Relaxed structures from a DFT study of Mo on Al's site in Al7BN8 (Cm)

They can include metastable forms and reference structures, such as a clean host or a free molecule. Learned potentials proposed many of the starting structures, and made any amorphous part.

A periodic cell (Al41B6MoN48, net moment 1 μB), relaxed in HSE06:
96
Lattice="9.7657 0 0.0055 4.8829 -9.1373 0.0027 -0.0177 0 -10.5579" pbc="T T T"
Al 4.872 -9.124 -10.548
Al 5.001 -6.089 -10.543
N 12.878 -6.104 -10.533
N 8.016 -3.034 -10.541
Al 9.889 -3.044 -10.539
Al 2.48 -1.526 -9.651
N 5.485 -7.62 -9.628
Mo 7.58 -7.614 -9.594
N 10.292 -7.61 -9.639
Al 12.226 -7.584 -9.639
Al 2.483 -4.614 -9.646
N 10.368 -4.591 -9.633
N 5.489 -4.546 -9.638
Al 7.373 -4.519 -9.648
N 5.51 -1.572 -9.631
Al 7.386 -1.558 -9.637
N 10.371 -1.493 -9.635
Al 4.948 -7.608 -7.852
Al 4.953 -4.588 -7.86
Al 9.821 -4.57 -7.859
Al 4.951 -1.518 -7.859
Al 9.838 -1.541 -7.85
Al 9.833 -7.621 -7.819
N 12.784 -7.492 -7.797
N 3.031 -4.715 -7.8
N 7.904 -4.423 -7.788
N 7.92 -1.657 -7.795
N 3.031 -1.413 -7.803
N 7.926 -7.811 -7.604
N 5.544 -6.097 -6.992
Al 7.384 -6.08 -6.96
N 10.589 -6.09 -7.007
B 12.216 -6.092 -6.994
Al 2.493 -3.063 -6.988
N 5.701 -3.05 -7.018
N 10.419 -3.059 -6.995
B 7.331 -3.046 -6.999
N 0.813 -0.013 -7.002
N 5.543 -0.011 -6.991
Al 7.38 -0.01 -6.979
B 2.437 -0.021 -6.942
N 12.739 -6.1 -5.405
N 7.853 -3.045 -5.411
N 2.965 -0.035 -5.369
Al 4.873 -6.099 -5.279
Al 9.891 -6.094 -5.25
N 3.129 -3.06 -5.264
Al 5.006 -3.05 -5.265
Al 9.753 -3.054 -5.28
Al 0.122 -0.01 -5.252
Al 4.868 -0.011 -5.277
N 8.012 -0.004 -5.254
N 8.015 -6.087 -5.24
Al 12.255 -7.653 -4.367
N 5.493 -7.595 -4.361
Al 7.375 -7.59 -4.368
N 10.373 -7.646 -4.36
N 5.484 -4.597 -4.365
Al 7.365 -4.592 -4.378
Al 2.492 -4.546 -4.373
N 10.378 -4.547 -4.356
Al 2.483 -1.584 -4.362
N 10.367 -1.561 -4.35
N 5.494 -1.507 -4.361
Al 7.375 -1.495 -4.369
Al 4.959 -7.628 -2.583
Al 9.836 -7.605 -2.58
N 7.912 -4.678 -2.553
Al 4.948 -4.553 -2.588
Al 9.835 -4.584 -2.581
Al 4.956 -1.543 -2.587
Al 9.839 -1.517 -2.571
N 12.807 -7.751 -2.521
N 7.917 -7.494 -2.53
N 3.033 -4.445 -2.523
N 3.036 -1.68 -2.529
N 7.925 -1.388 -2.52
N 5.693 -6.084 -1.756
B 7.321 -6.05 -1.762
N 5.734 -0.005 -1.766
N 10.427 -6.096 -1.714
Al 12.266 -6.099 -1.704
B 2.457 -3.062 -1.73
N 10.595 -3.052 -1.735
N 5.546 -3.047 -1.716
Al 7.387 -3.041 -1.707
N 0.663 -0.002 -1.713
Al 2.499 -0.021 -1.741
B 7.349 -0.002 -1.747
N 7.861 -5.979 -0.265
N 12.74 -9.132 -0.118
N 2.983 -3.07 -0.13
N 3.229 -0.107 -0.051
Al 9.745 -6.067 0
Al 4.885 -3.054 -0.001
Al 5.093 -0.048 -0.012

A periodic cell (Al41B6MoN48, charge -1, net moment 2 μB), relaxed in HSE06:
96
Lattice="9.7657 0 0.0055 4.8829 -9.1373 0.0027 -0.0177 0 -10.5579" pbc="T T T"
Al 4.878 -9.129 -10.55
Al 4.878 -3.061 -10.551
Al 5.02 -6.101 -10.534
N 12.883 -6.108 -10.529
N 8.003 -3.07 -10.515
Al 9.875 -3.052 -10.529
Al 2.484 -1.51 -9.662
N 5.48 -7.638 -9.63
N 10.287 -7.612 -9.63
Al 12.225 -7.589 -9.634
Al 2.491 -4.612 -9.643
N 5.489 -4.552 -9.635
Al 7.395 -4.626 -9.602
N 10.378 -4.588 -9.628
N 5.504 -1.565 -9.631
Al 7.382 -1.575 -9.633
N 10.371 -1.501 -9.637
Mo 7.605 -7.54 -9.514
Al 4.963 -7.597 -7.858
Al 4.965 -4.579 -7.857
Al 9.802 -4.562 -7.858
Al 4.949 -1.51 -7.858
Al 9.842 -1.534 -7.851
Al 9.832 -7.607 -7.802
N 12.788 -7.479 -7.789
N 3.038 -4.713 -7.796
N 7.926 -1.618 -7.792
N 3.035 -1.43 -7.808
N 7.901 -4.315 -7.735
N 7.948 -7.851 -7.535
Al 7.402 -6.067 -7.065
Al 12.268 -9.131 -6.97
N 5.546 -6.087 -6.991
N 10.601 -6.077 -7.001
B 12.222 -6.085 -6.995
Al 2.497 -3.064 -6.99
N 10.424 -3.052 -6.991
N 5.697 -3.03 -7.009
B 7.345 -3.019 -6.991
N 0.816 -0.011 -6.997
N 5.55 -0.006 -6.983
B 2.446 -0.021 -6.929
N 12.748 -6.096 -5.398
N 7.855 -3.016 -5.39
N 2.967 -0.053 -5.355
Al 4.884 -6.092 -5.285
N 8.009 -6.072 -5.286
Al 9.88 -6.087 -5.256
N 3.127 -3.06 -5.26
Al 5.005 -3.041 -5.262
Al 9.752 -3.049 -5.278
Al 0.123 -0.007 -5.25
Al 4.868 -0.008 -5.273
N 12.895 -9.134 -5.24
N 5.495 -7.591 -4.366
Al 7.38 -7.58 -4.403
N 10.374 -7.638 -4.362
Al 12.256 -7.644 -4.363
N 5.485 -4.589 -4.366
Al 7.368 -4.586 -4.404
Al 2.495 -4.547 -4.37
N 10.382 -4.544 -4.356
Al 2.48 -1.588 -4.352
N 10.365 -1.559 -4.345
N 5.492 -1.5 -4.349
Al 7.373 -1.486 -4.35
Al 4.963 -7.627 -2.587
Al 9.833 -7.605 -2.581
N 7.92 -7.502 -2.57
N 7.914 -4.673 -2.583
Al 4.954 -4.556 -2.586
Al 9.833 -4.588 -2.582
Al 4.951 -1.543 -2.575
Al 9.836 -1.52 -2.566
N 12.809 -7.752 -2.517
N 3.037 -4.448 -2.522
N 3.03 -1.688 -2.527
N 7.921 -1.393 -2.502
N 5.695 -6.087 -1.762
B 7.337 -6.053 -1.781
N 5.729 -0.004 -1.756
N 10.435 -6.098 -1.715
Al 12.272 -6.1 -1.698
B 2.459 -3.059 -1.722
Al 7.389 -3.062 -1.688
N 10.591 -3.056 -1.729
N 5.547 -3.05 -1.713
N 0.659 -0.003 -1.721
Al 2.498 -0.008 -1.741
B 7.348 -0.008 -1.729
N 7.881 -5.972 -0.339
N 2.989 -3.07 -0.131
N 3.198 -0.094 -0.066
N 7.86 -0.002 -0.117
Al 9.738 -6.061 0.005
Al 5.05 -0.042 -0.006

A periodic cell (Al41B6MoN48, charge -2, net moment 3 μB), relaxed in HSE06:
96
Lattice="9.7657 0 0.0055 4.8829 -9.1373 0.0027 -0.0177 0 -10.5579" pbc="T T T"
Al 4.992 -0.051 -10.553
Al 4.957 -6.119 -10.512
N 12.835 -6.112 -10.529
Al 4.868 -3.065 -10.544
N 7.994 -3.073 -10.523
Al 9.866 -3.055 -10.536
Al 9.739 -0.002 -10.538
N 5.438 -7.646 -9.624
N 10.252 -7.607 -9.64
Al 12.191 -7.597 -9.629
Al 7.383 -4.657 -9.612
Al 2.465 -4.614 -9.639
N 5.466 -4.57 -9.645
N 10.355 -4.595 -9.641
N 5.494 -1.57 -9.624
Al 7.369 -1.578 -9.64
Al 2.474 -1.499 -9.628
N 10.357 -1.509 -9.631
Mo 7.567 -7.454 -9.513
Al 4.961 -4.592 -7.858
Al 9.755 -4.586 -7.874
Al 9.818 -1.554 -7.851
Al 4.928 -1.52 -7.852
Al 4.953 -7.625 -7.849
Al 9.771 -7.627 -7.806
N 12.769 -7.486 -7.788
N 3.026 -4.732 -7.796
N 7.909 -1.595 -7.816
N 3.019 -1.462 -7.781
N 7.865 -4.285 -7.743
N 7.911 -7.938 -7.505
Al 7.404 -6.1 -7.127
Al 12.246 -9.133 -6.97
N 5.537 -6.106 -6.998
N 10.581 -6.101 -7.013
B 12.206 -6.106 -7.005
Al 2.476 -3.093 -6.98
N 10.404 -3.076 -7
N 5.667 -3.035 -7.015
B 7.338 -2.999 -7.008
N 0.789 -0.043 -6.984
N 5.53 -0.015 -6.977
B 2.439 -0.061 -6.915
N 7.835 -2.978 -5.483
N 12.75 -6.123 -5.407
Al 4.886 -6.11 -5.291
N 7.994 -6.073 -5.3
Al 9.867 -6.091 -5.266
N 3.127 -3.075 -5.256
Al 4.999 -3.051 -5.262
Al 9.73 -3.078 -5.281
N 2.947 -0.08 -5.301
Al 4.845 -0.03 -5.266
Al 0.098 -0.034 -5.248
N 7.988 -0.003 -5.238
Al 7.382 -4.525 -4.466
Al 12.222 -7.651 -4.367
N 5.471 -7.615 -4.363
Al 7.351 -7.581 -4.411
N 10.332 -7.649 -4.355
Al 2.526 -4.574 -4.374
N 5.489 -4.607 -4.371
N 10.441 -4.566 -4.403
Al 2.456 -1.621 -4.334
N 10.334 -1.585 -4.334
N 5.489 -1.516 -4.341
Al 7.372 -1.507 -4.34
N 8.081 -4.186 -2.845
Al 4.896 -7.69 -2.601
Al 9.805 -7.596 -2.569
Al 5.002 -4.585 -2.58
Al 9.844 -4.514 -2.64
Al 4.947 -1.556 -2.568
Al 9.787 -1.558 -2.559
N 12.766 -7.728 -2.523
N 7.86 -7.555 -2.532
N 3.072 -4.472 -2.519
N 3.032 -1.716 -2.521
N 7.88 -1.289 -2.477
N 10.4 -6.065 -1.753
N 10.57 -9.131 -1.744
B 12.203 -9.124 -1.731
N 5.667 -6.191 -1.743
Al 12.239 -6.085 -1.707
B 2.47 -3.053 -1.697
N 5.546 -3.063 -1.702
Al 7.396 -2.985 -1.71
N 10.636 -3.048 -1.715
Al 2.47 -0.088 -1.699
N 0.631 -0.039 -1.719
B 7.183 -6.484 -1.607
N 7.864 -5.944 -0.467
N 12.72 -9.132 -0.108
N 2.987 -3.08 -0.107
Al 9.711 -6.054 -0.03
N 3.18 -0.132 -0.046

A periodic cell (Al41B6MoN48, charge -3, net moment 2 μB), relaxed in HSE06:
96
Lattice="9.7657 0 0.0055 4.8829 -9.1373 0.0027 -0.0177 0 -10.5579" pbc="T T T"
Al 5 -0.052 -10.552
Al 14.618 -9.136 -10.536
Al 4.951 -6.137 -10.507
N 12.82 -6.103 -10.52
Al 4.874 -3.068 -10.544
N 7.999 -3.04 -10.523
Al 9.869 -3.046 -10.536
N 10.255 -7.594 -9.666
Mo 7.541 -7.412 -9.714
N 5.39 -7.658 -9.604
Al 12.189 -7.587 -9.626
Al 2.475 -4.604 -9.63
N 5.466 -4.572 -9.644
Al 7.397 -4.638 -9.621
N 10.373 -4.57 -9.63
N 5.502 -1.573 -9.621
Al 7.371 -1.56 -9.638
Al 2.472 -1.519 -9.61
N 10.356 -1.508 -9.622
Al 9.712 -7.627 -7.851
Al 4.963 -4.595 -7.858
Al 9.749 -4.591 -7.873
Al 4.918 -1.523 -7.855
Al 4.958 -7.633 -7.837
N 12.764 -7.485 -7.78
N 3.026 -4.737 -7.787
N 7.903 -1.584 -7.816
Al 9.811 -1.557 -7.843
N 3.013 -1.487 -7.775
N 7.861 -4.272 -7.749
N 7.864 -7.959 -7.573
Al 7.406 -6.125 -7.175
Al 12.231 -9.126 -6.968
N 5.54 -6.108 -6.997
N 10.573 -6.114 -7.026
B 12.204 -6.121 -7.009
Al 2.472 -3.102 -6.967
N 10.398 -3.082 -6.992
N 5.66 -3.033 -7.014
B 7.335 -2.994 -7.01
N 0.776 -0.054 -6.971
N 5.511 -0.005 -6.994
B 2.423 -0.051 -6.928
N 7.829 -2.974 -5.499
N 12.758 -6.128 -5.403
Al 4.896 -6.116 -5.286
N 7.992 -6.082 -5.318
Al 9.868 -6.103 -5.278
Al 4.998 -3.054 -5.257
Al 9.722 -3.086 -5.269
N 2.942 -0.077 -5.313
Al 4.838 -0.026 -5.274
N 3.125 -3.071 -5.243
Al 0.094 -0.036 -5.236
N 7.981 -0.009 -5.236
Al 7.39 -4.525 -4.482
N 10.343 -7.654 -4.363
Al 12.227 -7.653 -4.361
Al 7.363 -7.584 -4.386
Al 2.534 -4.579 -4.368
N 5.499 -4.61 -4.368
N 10.451 -4.578 -4.414
N 5.475 -7.618 -4.35
Al 2.458 -1.609 -4.315
N 10.333 -1.59 -4.332
N 5.483 -1.515 -4.342
Al 7.37 -1.517 -4.332
N 8.128 -4.075 -2.908
Al 4.9 -7.687 -2.577
Al 9.801 -7.601 -2.575
Al 5.022 -4.609 -2.565
Al 9.853 -4.513 -2.646
Al 4.935 -1.552 -2.563
Al 9.782 -1.57 -2.557
N 12.766 -7.731 -2.522
N 7.895 -7.596 -2.547
N 3.085 -4.472 -2.522
N 3.026 -1.711 -2.499
N 7.875 -1.276 -2.474
N 10.421 -6.065 -1.773
N 10.575 -9.132 -1.744
B 12.201 -9.121 -1.732
N 5.635 -6.203 -1.71
Al 12.258 -6.084 -1.709
N 5.551 -3.063 -1.704
N 10.644 -3.053 -1.711
B 2.475 -3.042 -1.695
Al 7.399 -2.972 -1.711
N 0.618 -0.057 -1.717
Al 2.463 -0.032 -1.651
B 7.157 -6.673 -1.389
N 7.94 -5.822 -0.499
N 12.713 -9.121 -0.106
N 2.996 -3.082 -0.106
Al 9.747 -6.015 -0.045
N 3.2 -0.178 -0.013

A periodic cell (Al41B6MoN48, net moment 3 μB), relaxed in HSE06:
96
Lattice="9.7657 0 0.0055 4.8829 -9.1373 0.0027 -0.0177 0 -10.5579" pbc="T T T"
Al 5.009 -6.107 -10.539
N 12.876 -6.114 -10.532
N 8.001 -3.055 -10.528
Al 9.875 -3.052 -10.536
Al 2.476 -1.528 -9.662
N 5.485 -7.652 -9.63
N 10.251 -7.597 -9.623
Al 12.216 -7.59 -9.638
Al 2.49 -4.614 -9.647
N 5.477 -4.556 -9.64
Al 7.363 -4.568 -9.633
N 10.372 -4.596 -9.632
N 5.494 -1.564 -9.636
Al 7.375 -1.568 -9.638
N 10.365 -1.503 -9.639
Mo 7.579 -7.595 -9.536
Al 4.946 -7.603 -7.852
Al 4.95 -4.586 -7.859
Al 9.827 -4.554 -7.855
Al 4.95 -1.521 -7.859
Al 9.842 -1.533 -7.854
Al 9.871 -7.628 -7.781
N 12.776 -7.491 -7.797
N 3.03 -4.712 -7.8
N 7.913 -4.395 -7.776
N 7.923 -1.648 -7.797
N 3.033 -1.404 -7.808
N 7.962 -7.785 -7.56
N 5.529 -6.093 -6.988
Al 7.37 -6.062 -6.985
N 10.595 -6.078 -7.003
B 12.218 -6.083 -6.991
Al 2.498 -3.055 -6.991
N 5.704 -3.049 -7.019
B 7.342 -3.042 -7
N 10.426 -3.046 -6.995
N 0.823 -0.002 -7.003
N 5.554 -0.026 -6.979
Al 7.389 -0.015 -6.974
B 2.449 -0.012 -6.929
N 12.74 -6.098 -5.405
N 7.855 -3.036 -5.407
N 2.969 -0.038 -5.367
Al 4.873 -6.095 -5.276
N 8.01 -6.074 -5.252
Al 9.884 -6.087 -5.25
N 3.133 -3.059 -5.269
Al 5.01 -3.049 -5.265
Al 9.753 -3.049 -5.283
Al 0.126 -0.006 -5.251
Al 4.871 -0.016 -5.268
N 8.017 -0.003 -5.25
Al 12.256 -7.65 -4.368
N 5.494 -7.592 -4.362
Al 7.376 -7.58 -4.382
N 10.373 -7.644 -4.367
N 5.487 -4.594 -4.362
Al 7.367 -4.587 -4.38
Al 2.496 -4.545 -4.375
N 10.382 -4.542 -4.362
Al 2.481 -1.588 -4.365
N 10.367 -1.56 -4.353
N 5.496 -1.508 -4.355
Al 7.376 -1.493 -4.362
Al 4.96 -7.628 -2.585
Al 9.836 -7.609 -2.589
N 7.919 -4.68 -2.555
Al 4.955 -4.558 -2.584
Al 9.839 -4.581 -2.591
Al 4.95 -1.547 -2.584
Al 9.834 -1.522 -2.576
N 12.806 -7.755 -2.521
N 7.922 -7.494 -2.547
N 3.038 -4.448 -2.526
N 3.03 -1.687 -2.538
N 7.919 -1.392 -2.513
N 5.706 -6.09 -1.75
B 7.345 -6.061 -1.769
Al 2.488 -0.017 -1.76
N 5.722 -0.004 -1.757
N 10.442 -6.097 -1.736
Al 12.279 -6.101 -1.711
B 2.456 -3.062 -1.733
Al 7.385 -3.05 -1.698
N 10.591 -3.056 -1.734
N 5.545 -3.05 -1.715
N 0.653 -0.007 -1.725
B 7.343 -0.007 -1.739
N 7.893 -5.992 -0.274
N 12.729 -9.136 -0.115
N 2.983 -3.073 -0.133
N 3.173 -0.101 -0.079
Al 9.777 -6.055 -0.034
Al 4.884 -3.06 -0.001
Al 5.046 -0.044 -0.013
Al 9.764 -0.004 0

A periodic cell (Al41B6MoN48, charge +3), relaxed in DD-RSH-CAM:
96
Lattice="9.7657 0 0.0055 4.8829 -9.1373 0.0027 -0.0177 0 -10.5579" pbc="T T T"
N 8.042 -9.105 -10.52
Al 9.87 -6.062 -10.513
N 12.937 -6.094 -10.546
N 8.017 -3.04 -10.541
Al 9.896 -3.048 -10.53
Al 5.119 -0.004 -10.549
N 7.947 -6.052 -10.397
N 5.579 -7.62 -9.623
Mo 7.475 -7.556 -9.594
N 10.428 -7.591 -9.643
Al 12.311 -7.585 -9.646
Al 2.521 -4.606 -9.634
N 10.41 -4.57 -9.607
N 5.506 -4.535 -9.641
Al 7.366 -1.55 -9.641
Al 2.469 -1.534 -9.614
N 5.471 -1.546 -9.625
N 10.373 -1.484 -9.624
Al 7.369 -4.427 -9.547
Al 9.992 -7.57 -7.852
N 8.063 -7.435 -7.928
Al 4.953 -4.584 -7.855
Al 9.794 -1.58 -7.855
Al 4.961 -7.628 -7.782
N 12.833 -7.523 -7.8
N 3.053 -4.721 -7.789
Al 9.85 -4.544 -7.838
N 7.924 -4.346 -7.754
N 7.897 -1.646 -7.798
Al 4.958 -1.512 -7.837
N 2.997 -1.424 -7.742
N 10.407 -9.121 -7
N 5.56 -6.1 -6.997
N 10.632 -6.06 -6.996
B 12.24 -6.057 -6.963
Al 7.379 -5.945 -6.963
N 5.695 -3.044 -7.013
B 7.337 -3.017 -6.984
N 10.425 -3.049 -6.972
N 0.84 -0.079 -6.98
Al 7.372 -0.016 -6.976
Al 2.486 -3.126 -6.945
B 2.309 -0.426 -6.78
N 12.741 -6.102 -5.4
N 7.853 -3.031 -5.399
N 2.944 -0.092 -5.43
Al 4.866 -6.095 -5.28
N 8.013 -6.102 -5.276
Al 9.894 -6.096 -5.254
Al 4.999 -3.052 -5.259
Al 9.749 -3.055 -5.261
Al 4.873 -0.026 -5.288
N 7.991 -0.013 -5.253
N 3.122 -3.075 -5.236
Al 0.08 -0.036 -5.221
Al 7.342 -7.617 -4.469
N 10.343 -7.654 -4.369
Al 12.231 -7.659 -4.38
N 5.479 -7.611 -4.384
Al 2.477 -4.558 -4.357
N 5.491 -4.601 -4.376
Al 7.363 -4.585 -4.423
N 5.475 -1.508 -4.358
Al 7.354 -1.496 -4.36
N 10.364 -4.558 -4.346
Al 2.474 -1.626 -4.314
N 10.368 -1.566 -4.329
Al 4.919 -7.657 -2.616
Al 9.84 -7.591 -2.594
N 7.878 -7.456 -2.586
N 7.883 -4.756 -2.564
Al 9.839 -4.597 -2.579
Al 4.926 -4.526 -2.615
Al 4.959 -1.54 -2.582
Al 9.823 -1.526 -2.565
N 12.784 -7.756 -2.529
N 3.022 -4.439 -2.508
N 3.035 -1.646 -2.491
N 7.908 -1.403 -2.513
B 7.219 -6.096 -2.184
Al 7.363 -9.133 -1.75
N 10.583 -9.132 -1.753
N 5.731 -6.1 -1.821
B 7.339 -0.006 -1.756
N 5.541 -9.131 -1.709
N 10.414 -6.097 -1.695
Al 12.265 -6.101 -1.706
B 2.443 -3.059 -1.709
N 5.536 -3.054 -1.716
Al 7.364 -3.061 -1.7
N 10.581 -3.055 -1.724
N 2.986 -3.038 -0.108
N 7.869 -0.001 -0.124
Al 5.051 -6.033 -0.037
Al 4.883 -3.035 -0.005
Al 9.746 -0.04 -0.019

A periodic cell (Al41B6MoN48, charge +2, net moment 1 μB), relaxed in DD-RSH-CAM:
96
Lattice="9.7657 0 0.0055 4.8829 -9.1373 0.0027 -0.0177 0 -10.5579" pbc="T T T"
N 12.903 -6.102 -10.535
Al 9.884 -3.053 -10.538
N 8.011 -3.03 -10.54
Mo 7.497 -7.617 -9.654
N 10.372 -7.594 -9.678
Al 12.273 -7.591 -9.656
N 5.523 -7.647 -9.623
Al 2.492 -4.621 -9.639
N 5.498 -4.554 -9.634
N 10.373 -4.592 -9.624
Al 7.368 -4.48 -9.628
Al 2.459 -1.555 -9.62
N 5.467 -1.561 -9.622
Al 7.36 -1.558 -9.637
N 10.366 -1.503 -9.623
N 8.103 -7.242 -8.006
Al 9.971 -7.551 -7.872
Al 4.951 -4.583 -7.856
Al 9.79 -1.578 -7.857
Al 4.965 -7.628 -7.809
N 12.814 -7.508 -7.802
N 3.047 -4.719 -7.798
Al 9.83 -4.55 -7.85
N 7.908 -4.329 -7.787
N 7.893 -1.629 -7.795
Al 4.953 -1.51 -7.838
N 2.993 -1.42 -7.738
N 10.393 -9.108 -7.011
N 5.544 -6.099 -6.99
N 10.634 -6.057 -6.999
B 12.236 -6.072 -6.972
Al 7.36 -5.904 -6.952
N 10.419 -3.054 -6.981
N 5.689 -3.04 -7.012
B 7.33 -3.018 -7.001
N 0.842 -0.077 -6.974
Al 7.363 0 -6.976
Al 2.482 -3.134 -6.948
B 2.301 -0.434 -6.764
N 12.748 -6.106 -5.393
N 7.852 -3.044 -5.397
N 2.943 -0.085 -5.422
Al 4.873 -6.1 -5.268
N 8.016 -6.098 -5.264
Al 9.898 -6.096 -5.254
Al 5.009 -3.063 -5.253
Al 9.746 -3.06 -5.266
Al 4.87 -0.022 -5.292
N 7.995 -0.011 -5.256
N 3.128 -3.079 -5.242
Al 0.088 -0.025 -5.211
N 10.352 -7.659 -4.372
Al 12.241 -7.66 -4.368
N 5.489 -7.608 -4.363
Al 7.356 -7.594 -4.4
Al 2.489 -4.563 -4.352
N 5.495 -4.607 -4.357
Al 7.372 -4.601 -4.367
N 10.375 -4.554 -4.354
N 5.48 -1.508 -4.367
Al 7.361 -1.501 -4.365
Al 2.477 -1.632 -4.317
N 10.37 -1.569 -4.335
Al 4.953 -7.637 -2.585
Al 9.84 -7.61 -2.592
Al 4.956 -4.555 -2.584
Al 9.844 -4.589 -2.584
Al 4.965 -1.551 -2.588
Al 9.828 -1.528 -2.564
N 12.802 -7.76 -2.523
N 7.913 -7.493 -2.54
N 7.917 -4.706 -2.533
N 3.039 -4.448 -2.508
N 3.043 -1.675 -2.506
N 7.916 -1.397 -2.52
B 7.326 -6.07 -1.809
Al 2.488 -0.023 -1.773
N 5.714 -0.01 -1.76
B 7.347 -0.01 -1.75
N 5.716 -6.099 -1.749
N 10.441 -6.101 -1.736
Al 12.278 -6.106 -1.707
B 2.452 -3.075 -1.713
N 5.546 -3.052 -1.711
N 10.594 -3.058 -1.726
Al 7.381 -3.049 -1.703
N 0.662 -0.008 -1.71
N 7.905 -6.021 -0.191
N 2.984 -3.061 -0.106
N 7.862 -0.008 -0.121
Al 5.023 -6.073 0.001
Al 9.83 -6.061 -0.026
Al 4.884 -3.059 -0.002
N 3.168 -0.055 -0.014
Al 5.115 -0.031 -0.005
Al 9.749 -0.036 -0.007

A periodic cell (Al41B6MoN48, charge +1, net moment 2 μB), relaxed in DD-RSH-CAM:
96
Lattice="9.7657 0 0.0055 4.8829 -9.1373 0.0027 -0.0177 0 -10.5579" pbc="T T T"
Al 4.992 -6.082 -10.548
N 12.877 -6.103 -10.529
N 8.013 -3.033 -10.537
Al 9.888 -3.042 -10.537
Mo 7.53 -7.651 -9.631
N 5.497 -7.635 -9.637
N 10.272 -7.591 -9.633
Al 12.225 -7.581 -9.638
Al 2.49 -4.609 -9.642
N 10.376 -4.585 -9.63
N 5.481 -4.549 -9.634
Al 7.355 -4.49 -9.632
Al 2.469 -1.553 -9.636
N 5.496 -1.563 -9.631
Al 7.376 -1.559 -9.633
N 10.366 -1.492 -9.632
Al 4.95 -4.583 -7.851
Al 9.838 -4.555 -7.852
Al 4.956 -1.517 -7.853
Al 4.942 -7.608 -7.841
Al 9.879 -7.623 -7.804
N 12.785 -7.495 -7.803
N 3.034 -4.706 -7.797
N 7.918 -4.445 -7.798
N 7.919 -1.657 -7.792
Al 9.836 -1.54 -7.847
N 3.031 -1.396 -7.798
N 7.944 -7.753 -7.683
N 5.538 -6.097 -6.993
N 10.594 -6.082 -7.003
B 12.219 -6.08 -6.983
Al 2.496 -3.057 -6.977
N 5.707 -3.049 -7.014
B 7.332 -3.039 -6.988
N 10.426 -3.048 -6.991
N 0.824 -0.004 -7.007
N 5.549 -0.013 -6.986
Al 7.385 -0.012 -6.972
Al 7.37 -6.056 -6.939
B 2.44 -0.031 -6.946
N 12.743 -6.095 -5.402
N 7.859 -3.047 -5.405
N 2.974 -0.018 -5.389
Al 4.874 -6.095 -5.274
N 3.135 -3.053 -5.26
Al 5.012 -3.051 -5.259
Al 9.758 -3.047 -5.278
Al 4.878 -0.011 -5.271
N 8.018 -0.002 -5.253
N 8.019 -6.088 -5.236
Al 9.897 -6.088 -5.244
Al 0.126 -0.004 -5.249
Al 12.257 -7.652 -4.369
N 5.495 -7.592 -4.356
Al 7.373 -7.583 -4.366
N 10.374 -7.643 -4.359
N 5.492 -4.596 -4.359
Al 7.37 -4.595 -4.366
Al 2.494 -4.539 -4.371
N 10.38 -4.541 -4.356
Al 2.487 -1.576 -4.37
N 10.375 -1.553 -4.352
N 5.498 -1.506 -4.36
Al 7.377 -1.491 -4.368
Al 4.959 -7.628 -2.582
Al 9.843 -7.603 -2.583
Al 4.956 -4.551 -2.584
Al 9.845 -4.579 -2.585
Al 4.962 -1.546 -2.59
Al 9.839 -1.516 -2.577
N 12.806 -7.75 -2.519
N 7.92 -7.488 -2.515
N 7.919 -4.69 -2.529
N 3.039 -4.444 -2.521
N 3.041 -1.67 -2.53
N 7.924 -1.389 -2.518
B 7.329 -6.059 -1.764
Al 2.49 -0.025 -1.761
N 5.721 -0.003 -1.757
N 5.71 -6.087 -1.742
N 10.437 -6.092 -1.725
Al 12.274 -6.096 -1.707
B 2.456 -3.062 -1.73
N 5.548 -3.046 -1.714
Al 7.385 -3.039 -1.701
N 10.595 -3.049 -1.732
N 0.661 -0.002 -1.713
B 7.345 0 -1.745
N 7.885 -6.009 -0.181
N 12.73 -9.131 -0.107
N 2.988 -3.065 -0.125
Al 9.797 -6.049 -0.02
Al 4.886 -3.054 -0.003
N 3.184 -0.096 -0.032
Al 5.091 -0.04 -0.006
Al 9.752 -0.007 -0.001
